Relaxed crystal structures

CsFe3V2O10 (R3), relaxed in r2SCAN+U:
{"group": "R3", "cell": {"a": 5.802, "c": 25.664}, "sites": [["Cs", "3a", 0, 0, 0.1713], ["Fe", "9b", 0.3308, 0.0003, 0.003], ["V", "3a", 0, 0, 0.4329], ["V", "3a", 0, 0, 0.5726], ["O", "3a", 0, 0, 0.5027], ["O", "3a", 0, 0, 0.0019], ["O", "3a", 0, 0, 0.33], ["O", "3a", 0, 0, 0.6769], ["O", "9b", 0.3062, 0.9306, 0.0797], ["O", "9b", 0.3858, 0.0591, 0.9261]]}

SrFe4V2O12 (R3m), relaxed in r2SCAN+U:
{"group": "R3m", "cell": {"a": 6.657, "c": 18.88}, "sites": [["Sr", "3a", 0, 0, 0.5026], ["Fe", "3a", 0, 0, 0.0027], ["Fe", "9b", 0.5, 0.5, -0.0003], ["V", "3a", 0, 0, 0.1949], ["V", "3a", 0, 0, 0.8064], ["O", "3a", 0, 0, 0.1071], ["O", "3a", 0, 0, 0.8958], ["O", "3a", 0, 0, 0.6478], ["O", "9b", 0.168, 0.832, 0.0073], ["O", "9b", 0.5281, 0.4719, 0.1049], ["O", "9b", 0.4725, 0.5275, 0.8955]]}

CaFe4V2O12 (R3m), relaxed in r2SCAN+U:
{"group": "R3m", "cell": {"a": 6.588, "c": 18.772}, "sites": [["Ca", "3a", 0, 0, 0.5068], ["Fe", "3a", 0, 0, 0.0023], ["Fe", "9b", 0.4998, 0.5002, 0.0004], ["V", "3a", 0, 0, 0.1947], ["V", "3a", 0, 0, 0.8069], ["O", "3a", 0, 0, 0.1069], ["O", "3a", 0, 0, 0.8962], ["O", "3a", 0, 0, 0.6488], ["O", "9b", 0.1679, 0.8321, 0.0067], ["O", "9b", 0.5245, 0.4755, 0.107], ["O", "9b", 0.4757, 0.5243, 0.894]]}

CdFe4V2O12 (R3m), relaxed in r2SCAN+U:
{"group": "R3m", "cell": {"a": 6.547, "c": 18.752}, "sites": [["Cd", "3a", 0, 0, 0.505], ["Fe", "3a", 0, 0, 0.002], ["Fe", "9b", 0.4997, 0.5003, 0.0007], ["V", "3a", 0, 0, 0.1944], ["V", "3a", 0, 0, 0.8073], ["O", "3a", 0, 0, 0.107], ["O", "3a", 0, 0, 0.8961], ["O", "3a", 0, 0, 0.6524], ["O", "9b", 0.1677, 0.8323, 0.0063], ["O", "9b", 0.5223, 0.4777, 0.1082], ["O", "9b", 0.4778, 0.5222, 0.8934]]}

CdFe4V2O12 (R3m), relaxed in HSE06:
{"group": "R3m", "cell": {"a": 6.538, "c": 18.722}, "sites": [["Cd", "3a", 0, 0, 0.5057], ["Fe", "3a", 0, 0, 0.0021], ["Fe", "9b", 0.4996, 0.5004, 0.0008], ["V", "3a", 0, 0, 0.1946], ["V", "3a", 0, 0, 0.8071], ["O", "3a", 0, 0, 0.1078], ["O", "3a", 0, 0, 0.8953], ["O", "3a", 0, 0, 0.6521], ["O", "9b", 0.1674, 0.8326, 0.0063], ["O", "9b", 0.5236, 0.4764, 0.1079], ["O", "9b", 0.4767, 0.5233, 0.8936]]}

CdFe4V2O12 (P63/mmc), relaxed in r2SCAN+U:
{"group": "P6_3/mmc", "cell": {"a": 6.525, "c": 12.611}, "sites": [["Cd", "2a", 0, 0, 0], ["Fe", "2d", "2/3", "1/3", 0.25], ["Fe", "6h", 0.1685, 0.337, 0.25], ["V", "4f", "1/3", "2/3", 0.0399], ["O", "4f", "2/3", "1/3", 0.0907], ["O", "2b", 0, 0, 0.25], ["O", "6h", 0.5016, 0.0032, 0.25], ["O", "12k", 0.1879, 0.3758, 0.0887]]}

CdFe4V2O12 (P63/mmc), relaxed in r2SCAN+U:
{"group": "P6_3/mmc", "cell": {"a": 6.565, "c": 12.367}, "sites": [["Cd", "2a", 0, 0, 0], ["Fe", "2d", "2/3", "1/3", 0.25], ["Fe", "6h", 0.1661, 0.3322, 0.25], ["V", "4f", "1/3", "2/3", 0.045], ["O", "4f", "2/3", "1/3", 0.0888], ["O", "2c", "1/3", "2/3", 0.25], ["O", "6h", 0.8352, 0.6704, 0.25], ["O", "12k", 0.1858, 0.3716, 0.0879]]}

CdFe4V2O12 (Cmce), relaxed in r2SCAN+U:
{"group": "Cmce", "cell": {"a": 6.592, "b": 11.277, "c": 12.473}, "sites": [["Cd", "4a", 0, 0, 0], ["Fe", "8e", 0.25, 0.0792, 0.25], ["Fe", "8f", 0, 0.1703, 0.7426], ["V", "8f", 0, 0.1662, 0.4519], ["O", "8e", 0.25, 0.4133, 0.25], ["O", "8f", 0, 0.1615, 0.2412], ["O", "8f", 0, 0.168, 0.5844], ["O", "8f", 0, 0.1866, 0.9061], ["O", "16g", 0.2197, 0.0911, 0.4105]]}

CdFe4V2O12 (P1), relaxed in r2SCAN+U:
{"group": "P1", "cell": {"a": 5.386, "b": 6.139, "c": 7.649, "alpha": 78.89, "beta": 110.15, "gamma": 89.66}, "sites": [["Cd", "1a", 0.7576, 0.4484, 0.1944], ["Fe", "1a", 0.2439, 0.2013, 0.1616], ["Fe", "1a", 0.2438, 0.7184, 0.1611], ["Fe", "1a", 0.2439, 0.8741, 0.5047], ["Fe", "1a", 0.2901, 0.3724, 0.5227], ["V", "1a", 0.6142, 0.0131, 0.9313], ["V", "1a", 0.8946, 0.5669, 0.7332], ["O", "1a", 0.9583, -0.0035, 0.0107], ["O", "1a", 0.0128, 0.5023, 0.99], ["O", "1a", 0.4198, 0.9243, 0.3105], ["O", "1a", 0.4349, 0.4229, 0.3022], ["O", "1a", 0.0717, 0.1725, 0.3598], ["O", "1a", 0.0721, 0.6499, 0.3548], ["O", "1a", 0.4779, 0.0729, 0.6832], ["O", "1a", 0.5431, 0.5848, 0.65], ["O", "1a", 0.4971, 0.2181, 0.0103], ["O", "1a", 0.4999, 0.7709, 0.0124], ["O", "1a", 0.0159, 0.8033, 0.662], ["O", "1a", 0.0248, 0.3696, 0.6611]]}
